Relaxed point defects in CaOs2Ge2 (I4/mmm)

Each is one defect in a periodic cell, named by the atoms that it adds and removes. Nearby atoms may have rearranged, and its site needn't be the most stable one. Unless it was free, the lattice is the bulk crystal's, which may come from another functional.

One Ca vacancy (Ca9Ge20Os20), relaxed in r2SCAN:
49
Lattice="-8.4387 4.2193 0 -6.329 -6.329 -5.0724 -10.5483 -6.329 5.0724" pbc="T T T"
Ge -12.683 -4.19 -3.784
Ge -8.412 -4.244 -3.786
Os -10.535 -8.446 -2.552
Os -10.547 -4.208 -2.561
Os -16.882 -6.324 -2.542
Os -12.653 -6.316 -2.549
Os -8.411 -6.331 -2.519
Os -14.765 -4.199 -2.513
Os -6.33 -4.239 -2.511
Os -12.676 -2.108 -2.509
Os -8.448 -2.12 -2.545
Os -10.567 0.019 -2.539
Ge -14.799 -10.569 -1.287
Ge -18.988 -6.333 -1.299
Ge -14.768 -6.322 -1.303
Ge -10.535 -6.325 -1.329
Ge -14.765 -2.11 -1.251
Ge -10.557 -2.1 -1.302
Ge -6.328 -2.115 -1.31
Ge -10.518 2.136 -1.289
Ca -21.111 -8.438 0.002
Ca -16.876 -8.448 0.006
Ca -12.655 -8.437 -0.014
Ca -16.873 -4.219 0.003
Ca -12.658 -4.219 0
Ca -8.443 -4.22 -0.003
Ca -12.661 -0.002 0.014
Ca -8.44 0.009 -0.006
Ca -4.205 -0.001 -0.002
Ge -14.798 -10.575 1.289
Ge -18.988 -6.323 1.31
Ge -14.759 -6.338 1.302
Ge -10.55 -6.328 1.251
Ge -14.781 -2.113 1.329
Ge -10.548 -2.117 1.303
Ge -6.328 -2.106 1.299
Ge -10.517 2.13 1.287
Os -14.749 -8.458 2.539
Os -16.868 -6.318 2.545
Os -12.64 -6.331 2.509
Os -18.986 -4.199 2.511
Os -10.551 -4.24 2.513
Os -16.905 -2.107 2.519
Os -12.663 -2.122 2.549
Os -8.434 -2.115 2.542
Os -14.769 -4.231 2.561
Os -14.781 0.007 2.552
Ge -16.904 -4.194 3.786
Ge -12.633 -4.248 3.784

One Os vacancy (Ca10Ge20Os19), relaxed in r2SCAN:
49
Lattice="-8.4387 4.2193 0 -6.329 -6.329 -5.0724 -10.5483 -6.329 5.0724" pbc="T T T"
Ca -14.759 -2.116 -5.052
Ge -12.63 -4.251 -3.778
Ge -8.336 -4.217 -3.64
Os -10.569 -8.445 -2.542
Os -12.668 -6.356 -2.543
Os -8.484 -6.357 -2.528
Os -16.892 -6.335 -2.529
Os -14.761 -4.175 -2.547
Os -10.501 -4.228 -2.524
Os -12.633 -2.146 -2.535
Os -8.473 -2.08 -2.529
Os -10.596 0.007 -2.526
Ge -6.328 -2.209 -1.427
Ge -14.775 -2.01 -1.428
Ge -14.787 -10.549 -1.262
Ge -19 -6.328 -1.294
Ge -14.774 -6.308 -1.319
Ge -10.585 -6.341 -1.277
Ge -10.554 -2.11 -1.261
Ge -10.525 2.12 -1.284
Ca -21.104 -8.435 -0.005
Ca -16.875 -8.428 0.015
Ca -12.676 -8.445 0.003
Ca -16.867 -4.214 0.009
Ca -12.666 -4.217 0.003
Ca -8.447 -4.223 0.001
Ca -12.671 -0.002 -0.006
Ca -8.429 -0.002 0.013
Ca -4.228 0.003 -0.007
Ge -19.013 -6.308 1.3
Ge -14.763 -6.295 1.289
Ge -10.549 -6.333 1.315
Ge -14.767 -2.088 1.274
Ge -10.555 -2.115 1.319
Ge -6.34 -2.13 1.271
Ge -10.557 2.089 1.296
Ge -14.871 -10.553 1.431
Os -14.735 -8.405 2.535
Os -16.882 -6.372 2.527
Os -18.978 -4.219 2.548
Os -14.737 -4.191 2.535
Os -16.868 -2.1 2.54
Os -12.671 -2.114 2.546
Os -8.438 -2.118 2.544
Os -12.657 -6.305 2.555
Os -10.557 -4.225 2.551
Os -14.79 0.002 2.554
Ge -16.857 -4.237 3.75
Ge -12.649 -4.208 3.821

One Ge vacancy (Ca10Ge19Os20), relaxed in r2SCAN:
49
Lattice="-8.4387 4.2193 0 -6.329 -6.329 -5.0724 -10.5483 -6.329 5.0724" pbc="T T T"
Ge -12.645 -4.258 -3.792
Ge -8.451 -4.199 -3.793
Os -10.538 -8.411 -2.536
Os -16.887 -6.309 -2.542
Os -12.605 -6.339 -2.55
Os -8.278 -6.334 -2.481
Os -10.548 -4.224 -2.535
Os -12.816 -2.107 -2.491
Os -8.481 -2.126 -2.539
Os -10.563 -0.033 -2.539
Os -6.329 -4.741 -2.418
Os -14.77 -3.698 -2.424
Ge -14.747 -6.121 -1.401
Ge -6.339 -2.317 -1.396
Ge -14.769 -10.506 -1.326
Ge -18.981 -6.303 -1.286
Ge -10.495 -6.315 -1.282
Ge -10.597 -2.128 -1.288
Ge -10.554 2.088 -1.315
Ca -16.882 -8.475 0.021
Ca -21.146 -8.434 0.014
Ca -12.663 -8.413 -0.019
Ca -16.861 -4.203 0.022
Ca -12.667 -4.198 0.017
Ca -8.429 -4.225 0.032
Ca -12.68 -0.028 -0.001
Ca -8.421 0.028 0.043
Ca -4.199 -0.014 -0.01
Ge -14.77 -10.511 1.274
Ge -18.99 -6.343 1.303
Ge -14.786 -6.3 1.272
Ge -10.546 -6.335 1.326
Ge -14.761 -2.102 1.283
Ge -10.543 -2.1 1.315
Ge -6.321 -2.13 1.281
Ge -10.556 2.084 1.275
Os -14.759 -8.427 2.505
Os -16.882 -6.422 2.543
Os -12.679 -6.34 2.526
Os -18.992 -4.241 2.538
Os -14.768 -4.195 2.54
Os -10.549 -4.214 2.536
Os -16.854 -2.112 2.546
Os -12.668 -2.086 2.544
Os -8.428 -2.021 2.542
Os -14.758 -0.011 2.554
Ge -16.879 -4.266 3.747
Ge -12.659 -4.218 3.758
Ca -10.532 -6.332 4.982
